Relaxed surfaces of Ba6PdCu (P-31c)

Miller indices refer to the conventional cell with roughly a = 7.9 Å, c = 15.2 Å. A slab's termination, or an adsorbate's site, needn't be the most stable one. Unless it was free, the lattice is the bulk crystal's, which may come from another functional.

A (0001) slab (12 Ba, 2 Cu and 2 Pd atoms), relaxed in r2SCAN with the first 8 atoms held:
16
Lattice="7.9153 0 0 -3.9577 6.8549 0 0 0 29.086" pbc="T T F"
Pd 0 0 11.704
Ba 2.576 0.047 13.577
Ba 6.586 2.207 13.577
Ba 2.711 4.6 13.577
Cu 3.958 2.285 15.509
Ba 5.339 0.047 17.44
Ba 1.329 2.207 17.44
Ba 5.205 4.6 17.44
Cu 0 4.57 8.036
Ba 1.219 2.302 9.915
Ba -2.573 4.648 9.915
Ba 1.354 6.759 9.915
Pd 0 0 19.335
Ba -1.28 2.224 21.073
Ba 2.672 4.634 21.073
Ba -1.391 6.851 21.073

A (10-10) slab (24 Ba, 4 Cu and 4 Pd atoms), relaxed in r2SCAN:
32
Lattice="7.9153 0 0 0 15.2173 0 0 0 27.2248" pbc="T T F"
Ba 2.538 1.741 7.93
Ba 5.377 5.867 7.93
Ba 2.513 9.398 7.907
Ba 5.402 13.428 7.907
Cu 0 11.413 8.048
Pd 3.944 0.005 10.042
Pd 3.971 7.603 10.042
Ba 6.463 9.578 10.159
Ba 1.452 13.248 10.159
Ba 6.433 1.945 10.253
Ba 1.482 5.664 10.253
Ba 2.547 1.834 12.326
Ba 5.369 5.775 12.326
Ba 2.673 9.452 12.379
Ba 5.242 13.374 12.379
Cu 0 3.804 12.54
Cu 3.958 11.413 14.684
Ba 6.631 1.844 14.845
Ba 1.285 5.765 14.845
Ba 6.504 9.442 14.899
Ba 1.411 13.384 14.899
Ba 2.476 9.553 16.972
Ba 5.44 13.273 16.972
Ba 2.505 1.969 17.066
Ba 5.41 5.64 17.066
Pd 7.902 7.614 17.183
Pd 0.013 15.212 17.183
Cu 3.958 3.804 19.176
Ba 6.471 1.79 19.317
Ba 1.445 5.819 19.317
Ba 6.496 9.35 19.295
Ba 1.419 13.476 19.295

A (10-12) slab (36 Ba, 6 Cu and 6 Pd atoms), relaxed in r2SCAN with the first 18 atoms held:
48
Lattice="7.9153 0 0 0 20.4823 0 0 0 30.2034" pbc="T T F"
Ba 2.576 12.666 12.118
Ba 5.287 6.803 13.028
Ba 1.247 17.076 12.993
Ba 6.586 11.22 13.722
Ba 2.711 0.947 13.758
Ba 1.382 5.358 14.633
Ba 5.339 15.535 14.703
Cu 3.958 12.603 15.073
Ba 2.711 9.618 15.5
Ba 6.586 19.828 15.535
Pd 3.958 6.717 15.922
Pd 0 16.959 15.922
Ba 5.205 3.817 16.343
Ba 1.329 14.09 16.308
Cu 3.958 0.832 16.77
Ba 2.576 18.382 17.14
Ba 6.534 8.077 17.211
Ba 5.205 12.488 18.086
Ba 5.153 0.994 7.993
Ba 1.296 11.43 8.027
Ba 6.631 5.608 8.738
Ba 2.521 16.023 8.683
Ba 5.388 9.976 9.698
Ba 1.287 20.152 9.754
Cu 7.887 17.23 10.024
Ba 6.629 14.259 10.33
Ba 2.587 3.91 10.384
Pd 3.919 1.035 10.767
Pd 0.008 11.327 10.772
Ba 1.282 8.383 11.239
Ba 5.262 18.664 11.287
Cu 7.899 5.433 11.609
Ba 6.472 2.542 11.988
Ba 1.361 2.196 18.143
Ba 2.586 6.633 18.778
Ba 6.647 16.847 18.821
Ba 5.303 0.783 19.795
Ba 1.382 10.911 19.903
Cu 7.846 7.999 20.152
Ba 6.593 5.018 20.526
Ba 2.544 15.224 20.671
Pd 0.045 2.164 20.907
Pd 4.015 12.378 20.893
Ba 5.247 9.501 21.442
Ba 1.108 19.731 21.557
Cu 7.794 16.715 21.704
Ba 2.381 3.536 22.218
Ba 6.423 13.8 22.167

A (2-1-14) slab (48 Ba, 8 Cu and 8 Pd atoms), relaxed in r2SCAN:
64
Lattice="13.7097 0 0 0 21.9585 0 0 0 25.0003" pbc="T T F"
Ba 9.026 5.479 8.04
Ba 4.71 5.58 8.035
Ba 4.684 16.458 8.04
Ba 9 16.559 8.035
Ba 0.013 5.413 8.095
Ba 13.697 16.392 8.095
Cu 9.043 2.246 8.46
Cu 4.666 13.225 8.46
Pd 6.843 7.671 8.628
Pd 6.867 18.65 8.628
Ba 4.654 9.968 8.739
Ba 9.056 20.947 8.739
Ba 9.065 9.903 8.764
Ba 13.662 10.028 8.819
Ba 4.644 20.882 8.764
Ba 0.048 21.007 8.819
Ba 11.377 2.629 10.639
Ba 2.332 13.608 10.639
Ba 2.227 2.574 10.728
Ba 11.482 13.553 10.728
Ba 6.923 2.545 10.803
Ba 6.787 13.524 10.803
Cu 11.395 10.323 10.992
Cu 2.314 21.303 10.992
Pd 13.692 4.809 11.063
Pd 0.017 15.789 11.063
Ba 11.503 7.132 11.538
Ba 2.207 18.112 11.538
Ba 2.277 7.021 11.623
Ba 6.846 7.139 11.648
Ba 11.433 18 11.623
Ba 6.864 18.118 11.648
Ba 13.701 10.665 13.352
Ba 9.132 10.784 13.378
Ba 0.009 21.645 13.352
Ba 4.578 21.763 13.378
Ba 4.648 10.672 13.462
Ba 9.061 21.651 13.462
Pd 6.872 2.016 13.938
Pd 6.838 12.995 13.938
Cu 4.54 7.481 14.008
Cu 9.169 18.46 14.008
Ba 13.642 4.28 14.197
Ba 0.068 15.26 14.197
Ba 4.628 4.251 14.272
Ba 9.082 15.231 14.272
Ba 9.187 4.196 14.361
Ba 4.523 15.175 14.361
Ba 6.807 7.777 16.181
Ba 2.211 7.902 16.236
Ba 6.902 18.756 16.181
Ba 11.499 18.881 16.236
Ba 11.509 7.837 16.261
Ba 2.201 18.816 16.261
Pd 13.697 10.134 16.372
Pd 0.012 21.113 16.372
Cu 11.521 4.58 16.54
Cu 2.188 15.559 16.54
Ba 6.842 1.413 16.905
Ba 6.867 12.392 16.905
Ba 2.145 1.245 16.965
Ba 11.539 1.347 16.96
Ba 11.565 12.225 16.965
Ba 2.171 12.326 16.96

A (10-11) slab (24 Ba, 4 Cu and 4 Pd atoms), relaxed in r2SCAN with the first 14 atoms held:
32
Lattice="7.9153 0 0 3.9577 16.69 0 0 0 27.7047" pbc="T T F"
Ba 1.382 2.395 11.585
Cu 7.915 8.529 11.791
Ba 6.586 14.676 11.968
Pd 3.958 4.122 12.311
Ba 5.287 10.258 12.655
Cu 3.958 16.405 12.832
Ba 6.534 5.849 13.038
Ba 5.287 1.508 13.555
Ba 10.626 13.693 14.15
Ba 9.297 9.371 14.624
Ba 2.711 4.904 15.137
Pd 3.958 11.059 15.436
Ba 1.247 0.525 15.736
Ba 6.534 12.747 16.249
Ba 6.745 16.396 7.958
Ba 5.481 12.297 8.392
Ba 6.562 7.833 9.072
Pd 7.885 13.907 9.279
Ba 5.263 3.362 9.604
Ba 10.509 15.538 10.031
Ba 9.219 11.211 10.389
Ba 2.569 6.698 11.056
Ba 5.214 8.419 16.76
Ba 6.547 3.919 17.439
Ba 9.324 16.294 17.818
Cu 3.884 5.681 17.977
Ba 10.494 11.87 18.161
Pd 8.002 1.273 18.453
Ba 9.317 7.35 18.807
Cu 7.904 13.725 18.916
Ba 2.509 3.01 19.28
Ba 5.259 15.43 19.759

A (21-33) slab (60 Ba, 10 Cu and 10 Pd atoms), relaxed in r2SCAN with the first 31 atoms held:
80
Lattice="17.1528 0 0 1.8263 20.8622 0 0 0 27.0816" pbc="T T F"
Ba 7.552 0.398 11.515
Ba 4.701 16.528 11.692
Pd 1.826 7.348 11.77
Ba 17.931 19.03 11.849
Ba 13.253 14.297 12.026
Ba 9.354 16.625 12.26
Ba 4.739 12.142 12.515
Cu 15.604 12.148 12.732
Ba 17.955 14.41 12.685
Pd 10.403 0.591 12.924
Ba 13.315 9.83 12.909
Ba 9.316 12.214 12.939
Cu 7.028 9.896 13.116
Ba 4.677 7.634 13.163
Ba 17.893 9.902 13.333
Ba 13.277 5.419 13.589
Ba 9.379 7.746 13.823
Ba 4.701 3.014 13.999
Pd 3.653 14.696 14.078
Ba 0.778 5.516 14.156
Ba 13.253 0.783 14.333
Ba 9.354 3.111 14.567
Ba 6.565 19.49 14.822
Ba 0.802 0.896 14.992
Cu 17.43 19.496 15.039
Pd 12.229 7.939 15.231
Ba 15.142 17.178 15.217
Ba 11.143 19.562 15.246
Cu 8.854 17.244 15.424
Ba 6.503 14.982 15.471
Ba 2.566 17.25 15.641
Ba 2.874 18.371 7.961
Ba 16.207 20.648 8.112
Cu 13.886 18.387 8.318
Ba 11.53 16.115 8.366
Ba 7.397 18.356 8.427
Ba 3.036 13.869 8.547
Cu 5.184 16.169 8.632
Pd 8.808 6.812 8.847
Ba 16.007 16.171 8.764
Ba 11.485 11.69 9.042
Ba 7.558 13.975 9.149
Ba 2.865 9.193 9.518
Pd 18.922 20.804 9.578
Ba 11.574 6.997 9.697
Ba 16.058 11.662 9.658
Ba 7.544 9.29 9.912
Ba 2.903 4.79 10.248
Ba 16.123 7.053 10.37
Cu 13.781 4.773 10.524
Pd 10.409 14.125 10.546
Ba 11.468 2.51 10.635
Ba 7.426 4.885 10.613
Ba 2.84 0.337 10.802
Cu 5.183 2.551 10.89
Ba 16.029 2.539 11.063
Ba 13.311 18.98 11.312
Ba 15.134 12.753 15.897
Ba 11.189 15.043 16.156
Ba 6.525 10.352 16.34
Ba 2.616 12.896 16.36
Pd 3.643 1.206 16.458
Ba 15.081 8.117 16.66
Ba 11.195 10.386 16.798
Ba 6.604 5.996 17.153
Cu 17.428 5.951 17.216
Ba 2.496 8.297 17.323
Pd 14.096 15.33 17.444
Ba 15.236 3.708 17.488
Ba 11.175 5.989 17.499
Cu 8.873 3.695 17.607
Ba 6.48 1.492 17.82
Ba 2.552 3.776 17.931
Ba 16.892 20.069 18.073
Pd 5.262 8.407 18.205
Ba 10.988 1.537 18.427
Ba 8.446 17.842 18.457
Ba 4.383 20.214 18.634
Ba 16.767 15.484 18.888
Ba 13.049 17.687 19.055

A (30-31) slab (60 Ba, 10 Cu and 10 Pd atoms), relaxed in r2SCAN with the first 48 atoms held:
80
Lattice="7.9153 0 0 3.9577 46.1638 0 0 0 30.9371" pbc="T T F"
Ba 5.205 11.844 12.313
Ba 9.297 27.234 12.296
Ba 5.287 42.604 12.419
Pd 3.958 29.079 12.621
Ba 2.629 15.555 12.822
Ba 6.668 0.151 12.929
Ba 6.534 30.925 12.946
Cu 7.915 17.454 13.185
Ba 5.287 19.375 13.395
Ba 1.247 3.971 13.502
Ba 9.297 34.744 13.519
Pd 3.958 36.604 13.75
Ba 2.711 23.073 13.999
Ba 6.534 38.463 13.982
Ba 6.586 7.669 14.105
Cu 3.958 9.59 14.315
Ba 5.205 26.892 14.572
Ba 9.297 42.283 14.555
Ba 1.329 11.488 14.679
Pd 3.958 44.128 14.88
Ba 2.629 30.604 15.082
Ba 6.668 15.2 15.188
Ba 6.534 45.973 15.205
Cu 7.915 32.502 15.445
Ba 5.287 34.424 15.655
Ba 5.339 3.629 15.779
Ba 9.162 19.02 15.762
Pd 7.915 5.489 16.01
Ba 2.576 7.348 16.241
Ba 10.626 38.121 16.258
Ba 6.586 22.717 16.365
Cu 3.958 24.639 16.575
Ba 5.339 11.168 16.815
Ba 5.205 41.941 16.832
Ba 9.244 26.537 16.938
Pd 7.915 13.013 17.14
Ba 10.544 45.653 17.341
Ba 6.668 30.249 17.448
Ba 2.576 14.858 17.465
Cu 3.958 1.387 17.705
Ba 1.329 3.309 17.915
Ba 5.339 18.678 18.038
Ba 9.162 34.068 18.021
Pd 7.915 20.537 18.27
Ba 6.668 7.006 18.518
Ba 2.576 22.397 18.501
Ba 6.586 37.766 18.625
Cu 3.958 39.687 18.835
Ba 5.374 12.845 7.885
Ba 2.437 16.061 8.456
Ba 5.322 20.098 9.052
Ba 2.521 23.674 9.568
Cu 7.895 25.637 9.954
Ba 1.454 12.073 10.171
Ba 5.337 27.593 10.174
Pd 3.888 13.976 10.271
Ba 10.556 31.166 10.733
Ba 6.43 15.869 10.759
Ba 9.352 19.65 11.286
Ba 5.274 35.166 11.33
Pd 3.962 21.563 11.4
Ba 6.475 23.476 11.763
Ba 10.456 38.725 11.856
Cu 7.908 40.703 12.201
Ba 1.343 10.949 19.035
Ba 5.418 26.19 19.041
Pd 7.941 28.062 19.485
Ba 6.519 14.5 19.575
Ba 10.46 29.995 19.688
Cu 3.957 16.454 19.822
Ba 9.303 18.387 20.157
Ba 5.421 33.634 20.154
Pd 7.925 35.602 20.609
Ba 6.616 21.985 20.693
Ba 10.458 37.485 20.706
Ba 9.323 26.012 21.314
Ba 6.521 29.535 21.872
Cu 4.022 31.542 22.035
Ba 9.438 33.483 22.431
Ba 6.469 36.684 23

A (20-23) slab (48 Ba, 8 Cu and 8 Pd atoms), relaxed in r2SCAN with the first 25 atoms held:
64
Lattice="7.9153 0 0 3.9577 36.7311 0 0 0 26.7867" pbc="T T F"
Ba 10.491 34.419 11.417
Cu 7.915 18.32 11.513
Ba 5.205 2.177 11.672
Pd 3.958 22.751 11.749
Ba 6.668 6.594 11.826
Cu 7.915 27.182 11.986
Ba 5.339 11.083 12.081
Ba 6.668 15.423 12.35
Ba 5.287 19.963 12.53
Ba 6.534 24.33 12.759
Ba 5.287 28.739 13.132
Pd 7.915 12.609 13.169
Ba 6.586 33.209 13.207
Ba 1.382 0.888 13.58
Ba 2.629 5.254 13.809
Ba 1.247 9.794 13.989
Ba 2.576 14.134 14.257
Cu 3.958 34.766 14.352
Ba 9.162 18.624 14.512
Pd 3.958 2.467 14.589
Ba 2.711 23.041 14.666
Cu 7.915 6.898 14.826
Ba 9.297 27.53 14.921
Ba 10.626 31.87 15.19
Ba 9.244 36.41 15.369
Ba 5.437 4.715 7.956
Ba 6.598 9.021 8.113
Ba 5.122 13.44 8.335
Ba 6.674 17.926 8.686
Cu 4.072 1.915 8.803
Pd 7.864 6.288 9.026
Ba 5.211 22.441 8.97
Cu 4.007 10.687 9.241
Ba 6.546 26.955 9.191
Ba 5.501 31.493 9.282
Ba 6.783 35.721 9.452
Ba 1.406 3.526 9.652
Ba 2.571 7.886 9.876
Ba 9.218 12.329 10.303
Pd 7.878 32.927 10.434
Ba 2.635 16.814 10.545
Ba 9.296 21.145 10.741
Ba 10.474 25.499 10.943
Ba 9.215 30.093 11.108
Ba 6.584 4.047 15.543
Ba 5.214 8.422 15.821
Ba 6.582 12.851 16.036
Pd 3.973 29.044 16.072
Ba 5.355 17.285 16.448
Ba 6.525 21.635 16.772
Ba 5.245 26.202 16.893
Ba 6.536 30.512 16.949
Cu 3.914 14.487 17.11
Ba 5.195 34.958 17.242
Pd 7.98 18.859 17.312
Ba 2.733 2.762 17.384
Cu 3.879 23.306 17.601
Ba 1.289 7.421 17.817
Ba 2.775 11.624 18.078
Ba 9.224 16.149 18.19
Pd 3.787 8.909 18.382
Ba 2.481 20.46 18.42
Ba 9.347 24.856 18.694
Ba 10.632 29.391 18.806

A (10-12) slab (36 Ba, 6 Cu and 6 Pd atoms), relaxed in r2SCAN with the first 21 atoms held:
48
Lattice="7.9153 0 0 0 20.4823 0 0 0 31.1137" pbc="T T F"
Ba 2.576 12.666 12.118
Ba 5.287 6.803 13.028
Ba 1.247 17.076 12.993
Ba 6.586 11.22 13.722
Ba 2.711 0.947 13.758
Ba 1.382 5.358 14.633
Ba 5.339 15.535 14.703
Cu 3.958 12.603 15.073
Ba 2.711 9.618 15.5
Ba 6.586 19.828 15.535
Pd 3.958 6.717 15.922
Pd 0 16.959 15.922
Ba 5.205 3.817 16.343
Ba 1.329 14.09 16.308
Cu 3.958 0.832 16.77
Ba 2.576 18.382 17.14
Ba 6.534 8.077 17.211
Ba 1.329 2.215 18.121
Ba 5.205 12.488 18.086
Ba 2.629 6.632 18.815
Ba 6.668 16.841 18.851
Ba 5.163 0.98 8.007
Ba 6.467 5.577 8.845
Ba 2.672 15.964 8.769
Ba 5.479 10.176 9.519
Ba 1.321 20.09 9.728
Cu 0.029 17.174 10.008
Ba 2.509 3.865 10.377
Ba 6.731 14.257 10.474
Pd 3.915 1.025 10.767
Pd 7.864 11.319 10.91
Ba 1.278 8.427 11.123
Ba 5.292 18.653 11.291
Cu 7.893 5.451 11.632
Ba 6.466 2.512 12.007
Ba 5.378 0.829 19.685
Ba 1.385 10.915 19.893
Cu 7.858 8.024 20.128
Ba 6.716 5.015 20.609
Ba 2.542 15.176 20.758
Pd 4.026 12.334 20.9
Pd 0.101 2.159 20.965
Ba 1.215 19.688 21.341
Ba 5.253 9.489 21.432
Cu 7.779 16.758 21.799
Ba 2.542 3.291 22.268
Ba 6.377 13.819 22.254
Ba 5.28 18.231 22.961

A (10-12) slab (36 Ba, 6 Cu and 6 Pd atoms), relaxed in r2SCAN:
48
Lattice="7.9153 0 0 0 20.4823 0 0 0 31.8434" pbc="T T F"
Ba 5.419 1.5 8.047
Ba 1.45 11.836 8.123
Ba 5.463 9.866 9.557
Ba 1.479 20.015 9.597
Cu 0.029 17.12 10.075
Ba 2.429 3.948 10.236
Ba 6.411 14.25 10.298
Pd 3.977 1.162 10.643
Pd 7.872 11.399 10.712
Ba 5.405 18.77 11.188
Ba 1.289 8.488 11.251
Cu 0.002 5.496 11.678
Ba 6.464 2.596 12.051
Ba 2.459 12.685 12.193
Ba 1.246 16.995 12.987
Ba 5.304 6.816 13.068
Ba 2.704 0.968 13.652
Ba 6.49 11.254 13.662
Ba 1.408 5.33 14.566
Ba 5.346 15.522 14.75
Cu 3.925 12.607 15.139
Ba 2.678 9.608 15.492
Ba 6.609 19.846 15.475
Pd 3.958 6.717 15.922
Pd 0 16.959 15.922
Ba 5.237 3.827 16.351
Ba 1.307 14.071 16.368
Cu 3.99 0.828 16.704
Ba 2.57 18.395 17.093
Ba 6.507 8.105 17.277
Ba 1.425 2.181 18.182
Ba 5.211 12.467 18.191
Ba 2.611 6.619 18.776
Ba 6.67 16.922 18.856
Ba 5.456 0.749 19.65
Ba 1.451 10.839 19.792
Cu 7.914 7.939 20.165
Ba 6.626 4.947 20.593
Ba 2.51 15.148 20.655
Pd 0.043 2.036 21.131
Pd 3.938 12.273 21.2
Ba 1.505 19.667 21.545
Ba 5.486 9.487 21.608
Cu 7.886 16.798 21.769
Ba 6.436 13.902 22.246
Ba 2.452 3.569 22.287
Ba 6.466 1.599 23.721
Ba 2.496 11.935 23.797

A (20-21) slab (48 Ba, 8 Cu and 8 Pd atoms), relaxed in r2SCAN with the first 41 atoms held:
64
Lattice="7.9153 0 0 3.9577 31.1971 0 0 0 32.6789" pbc="T T F"
Pd 3.958 20.762 12.137
Ba 5.205 11.017 12.253
Ba 6.534 22.6 12.502
Ba 1.247 3.078 12.869
Ba 2.629 14.681 13.03
Ba 9.297 26.368 13.351
Cu 7.915 16.549 13.53
Ba 6.586 6.723 13.739
Pd 3.958 28.185 13.809
Ba 5.287 18.45 13.879
Cu 3.958 8.624 14.087
Ba 6.534 30.002 14.266
Ba 9.244 10.491 14.587
Ba 10.626 22.094 14.748
Ba 5.339 2.573 15.115
Ba 6.668 14.156 15.364
Pd 7.915 4.41 15.48
Ba 5.205 25.862 15.597
Ba 2.576 6.248 15.846
Ba 9.162 17.924 16.213
Ba 10.544 29.527 16.373
Ba 5.339 10.016 16.694
Cu 3.958 0.197 16.874
Ba 6.586 21.568 17.082
Ba 1.329 2.098 17.222
Pd 7.915 11.833 17.152
Cu 3.958 23.469 17.431
Ba 2.576 13.65 17.61
Ba 9.244 25.336 17.931
Ba 6.668 5.742 18.092
Ba 5.339 17.418 18.459
Ba 6.668 29.001 18.708
Pd 7.915 19.256 18.824
Ba 1.247 9.51 18.94
Ba 10.491 21.093 19.189
Ba 5.205 1.572 19.557
Ba 6.586 13.175 19.717
Ba 5.339 24.862 20.038
Cu 3.958 15.042 20.217
Ba 2.629 5.216 20.426
Pd 7.915 26.678 20.496
Ba 5.373 12.335 7.91
Ba 2.43 15.494 8.712
Ba 5.289 19.448 9.631
Ba 1.45 11.395 10.13
Pd 3.885 13.287 10.374
Ba 10.477 23.007 10.399
Cu 7.924 24.939 10.886
Ba 6.427 15.137 10.997
Ba 5.355 26.868 11.271
Ba 9.344 18.865 11.8
Ba 10.532 30.372 12.061
Cu 7.905 7.077 20.644
Ba 9.318 16.996 20.562
Ba 10.453 28.592 20.903
Ba 6.602 20.518 21.342
Ba 1.465 0.995 21.657
Pd 3.977 2.918 22.247
Ba 9.254 24.504 22.232
Ba 6.509 4.801 22.467
Ba 6.524 27.991 23.033
Cu 4.012 29.956 23.353
Ba 5.484 0.68 23.916
Ba 2.534 3.835 24.715
